Relaxed surfaces of Cu11Si2Au7 (Cm)

Miller indices refer to the conventional cell with roughly a = 8.1 Å, b = 8.1 Å, c = 8.6 Å, beta = 103.8°. A slab's termination, or an adsorbate's site, needn't be the most stable one. Unless it was free, the lattice is the bulk crystal's, which may come from another functional.

A (001) slab (14 Au, 22 Cu and 4 Si atoms), relaxed in r2SCAN with the first 16 atoms held:
40
Lattice="5.7468 0 0 -0.008 5.7468 0 0 0 29.013" pbc="T T F"
Cu 2.996 0.13 11.746
Cu 2.985 2.758 11.73
Cu 5.613 2.751 11.746
Cu 5.611 0.136 11.76
Au 1.425 4.316 13.317
Au 1.46 1.466 13.462
Au 4.274 4.285 13.462
Cu 4.279 1.466 13.596
Au 5.729 0.017 15.417
Au 2.87 0.017 15.517
Au 5.726 2.876 15.517
Au 2.86 2.883 15.662
Cu 1.328 1.35 17.31
Cu 4.393 1.352 17.323
Cu 1.322 4.419 17.321
Cu 4.391 4.417 17.31
Au 1.427 4.313 7.119
Au 1.432 1.443 7.249
Au 4.297 4.313 7.249
Au 4.302 1.443 7.388
Cu 0.087 2.973 8.995
Cu 2.768 2.974 8.999
Cu 0.081 5.657 8.981
Cu 2.765 5.656 8.995
Cu 4.308 1.437 10.16
Si 1.424 1.436 10.404
Si 4.305 4.32 10.404
Cu 1.414 4.327 10.603
Cu 2.855 2.888 18.482
Si 2.859 0.006 18.655
Si 5.737 2.887 18.655
Cu 5.738 0.008 18.879
Cu 1.525 1.548 20.07
Cu 4.197 1.547 20.071
Cu 1.52 4.22 20.086
Cu 4.193 4.22 20.07
Au 5.735 0.012 21.668
Cu 2.862 2.881 21.717
Au 2.863 0.013 21.766
Au 5.73 2.884 21.766

A (001) slab (28 Au, 44 Cu and 8 Si atoms), relaxed in r2SCAN with the first 40 atoms held:
80
Lattice="5.7468 0 0 0.016 11.4935 0 0 0 30.8349" pbc="T T F"
Cu 1.444 1.442 11.958
Cu 1.452 7.189 11.958
Si 4.317 1.442 12.203
Si 1.448 4.315 12.203
Si 4.325 7.189 12.203
Si 1.456 10.062 12.203
Cu 4.328 4.322 12.425
Cu 4.336 10.069 12.425
Cu 0.136 0.136 13.582
Cu 2.751 0.13 13.568
Cu 0.134 2.751 13.568
Cu 2.762 2.758 13.552
Cu 0.144 5.883 13.582
Cu 2.759 5.877 13.568
Cu 0.142 8.497 13.568
Cu 2.77 8.505 13.552
Au 4.322 4.316 15.139
Au 4.33 10.063 15.139
Au 4.287 1.466 15.284
Au 1.472 4.285 15.284
Au 4.295 7.213 15.284
Au 1.48 10.032 15.284
Cu 1.468 1.466 15.417
Cu 1.476 7.213 15.417
Au 0.017 0.017 17.239
Au 0.025 5.764 17.239
Au 2.876 0.017 17.339
Au 0.021 2.876 17.339
Au 2.884 5.764 17.339
Au 0.029 8.623 17.339
Au 2.887 2.883 17.484
Au 2.895 8.63 17.484
Cu 4.418 1.35 19.132
Cu 1.353 1.352 19.145
Cu 1.356 4.417 19.132
Cu 4.425 4.419 19.142
Cu 1.361 7.098 19.145
Cu 4.426 7.096 19.132
Cu 1.364 10.163 19.132
Cu 4.433 10.165 19.142
Cu 0.088 0.073 7.616
Au 4.319 4.336 8.917
Au 4.304 10.006 8.881
Au 4.29 1.492 9.017
Au 1.496 10.006 9.023
Au 1.448 4.337 9.05
Au 4.326 7.181 9.056
Au 1.479 1.498 9.188
Au 1.456 7.177 9.202
Cu 2.986 2.981 10.812
Cu 5.656 2.982 10.809
Cu 2.988 5.65 10.812
Cu 5.661 5.654 10.806
Cu 2.994 8.728 10.812
Cu 5.664 8.726 10.81
Cu 2.998 11.401 10.804
Cu 5.67 11.401 10.779
Cu 2.892 2.884 20.322
Cu 2.901 8.637 20.3
Si 0.017 8.636 20.439
Si 2.889 0.024 20.494
Si 0.01 2.885 20.512
Si 2.893 5.736 20.492
Cu 0.005 0.054 20.704
Cu 0.019 5.71 20.703
Cu 1.598 1.541 21.937
Cu 4.169 1.548 21.944
Cu 1.605 4.214 21.938
Cu 4.176 4.218 21.947
Cu 1.512 7.315 21.856
Cu 4.275 7.311 21.855
Cu 1.516 9.953 21.858
Cu 4.279 9.952 21.875
Au 0.009 0.034 23.488
Au 0.017 2.881 23.531
Au 0.019 5.732 23.478
Cu 2.893 8.63 23.521
Au 2.892 5.933 23.568
Au 0.023 8.63 23.614
Au 2.898 11.328 23.583

A (111) slab (21 Au, 33 Cu and 6 Si atoms), relaxed in r2SCAN with the first 20 atoms held:
60
Lattice="5.7468 0 0 1.4515 10.9856 0 0 0 25.6367" pbc="T T F"
Cu 2.751 7.585 11.456
Cu 5.883 7.599 11.46
Au 4.287 9.757 11.568
Si 1.44 5.531 11.743
Cu 1.468 9.858 11.656
Au 4.316 1.248 11.847
Au 1.435 1.362 11.937
Cu 2.973 3.621 11.86
Cu 5.651 3.612 11.855
Cu 4.32 5.703 11.883
Au 4.314 7.751 13.664
Cu 1.436 3.465 13.756
Cu 2.754 5.532 13.803
Cu 5.872 5.539 13.82
Au 1.464 7.841 13.782
Si 4.309 3.651 13.916
Au 5.764 10.287 13.943
Au 2.876 10.363 14.009
Cu 2.967 1.605 14.174
Cu 5.649 1.616 14.181
Cu 4.514 0.394 7.228
Au 2.834 2.477 7.22
Cu 1.29 0.226 7.255
Si 1.334 9.234 7.323
Au 4.327 4.968 7.414
Cu 5.826 2.624 7.464
Cu 5.675 7.24 7.507
Cu 2.973 7.362 7.52
Cu 4.487 9.379 7.516
Au 1.466 5.089 7.551
Au 2.906 0.522 9.316
Cu 1.446 7.28 9.408
Cu 2.77 9.339 9.364
Au 5.802 0.665 9.535
Cu 5.925 9.351 9.533
Au 4.313 3.104 9.616
Si 4.326 7.478 9.55
Au 1.445 3.193 9.713
Cu 2.988 5.422 9.807
Cu 5.647 5.423 9.788
Cu 2.746 3.786 15.81
Cu 5.867 3.79 15.819
Au 4.28 5.957 15.903
Cu 1.448 6.059 15.997
Si 1.443 1.716 16.112
Au 5.741 8.408 16.092
Cu 4.3 1.891 16.201
Cu 7.086 10.792 16.192
Au 2.859 8.573 16.257
Cu 4.42 10.785 16.284
Cu 2.818 1.758 18.127
Cu 5.808 1.837 18.112
Au 4.296 3.997 18.06
Au 1.45 4.107 18.129
Cu 2.796 10.739 18.175
Au 5.735 6.509 18.333
Au 2.844 6.614 18.329
Cu 4.453 8.892 18.337
Si 5.834 10.881 18.345
Cu 1.278 8.811 18.383

A (11-2) slab (21 Au, 33 Cu and 6 Si atoms), relaxed in r2SCAN with the first 20 atoms held:
60
Lattice="5.7468 0 0 1.4275 13.0406 0 0 0 24.5158" pbc="T T F"
Au 5.76 8.786 10.771
Au 2.862 8.67 10.863
Cu 1.299 6.466 11.08
Cu 4.431 6.471 11.065
Si 2.866 4.585 11.296
Cu 1.53 2.531 11.372
Cu 4.208 2.526 11.382
Cu 5.739 4.429 11.485
Au 5.736 0.345 11.905
Au 2.877 0.281 11.982
Cu 5.755 11.044 12.464
Au 2.828 10.959 12.567
Cu 2.869 6.936 12.951
Si 5.735 6.8 13.127
Cu 1.302 8.86 13.079
Cu 4.421 8.876 13.071
Cu 1.523 4.89 13.335
Cu 4.205 4.896 13.325
Au 5.739 2.658 13.629
Au 2.873 2.571 13.745
Au 5.739 3.921 7.257
Au 2.869 4.089 7.285
Cu 4.233 1.788 7.441
Cu 1.514 1.801 7.455
Si 4.29 12.915 7.571
Cu 2.983 10.99 7.814
Cu 5.637 11.009 7.833
Cu 1.446 12.917 7.762
Au 4.333 8.772 8.22
Au 1.429 8.899 8.206
Au 2.829 6.546 8.802
Cu 5.769 6.62 8.84
Si 5.74 2.321 9.411
Cu 2.884 2.499 9.387
Cu 1.319 4.482 9.433
Cu 4.414 4.511 9.427
Cu 4.216 0.42 9.642
Cu 1.533 0.422 9.663
Au 1.435 11.238 9.996
Au 4.314 11.163 10.15
Au 4.336 0.13 14.371
Au 1.438 0.067 14.53
Cu 4.429 10.889 14.716
Cu 1.311 10.901 14.775
Cu 1.497 6.858 14.991
Cu 4.228 6.859 15
Si 2.863 9.024 15.019
Cu 5.738 8.848 15.081
Au 5.725 4.727 15.7
Au 2.876 4.699 15.779
Cu 4.357 2.449 15.982
Au 1.388 2.36 16.27
Cu 5.604 0.316 16.688
Cu 3.02 0.401 16.663
Cu 2.931 11.469 16.664
Si 5.678 11.449 16.837
Cu 4.348 9.517 17.001
Cu 1.38 9.571 16.995
Au 5.743 7.256 17.167
Au 2.852 7.39 17.168
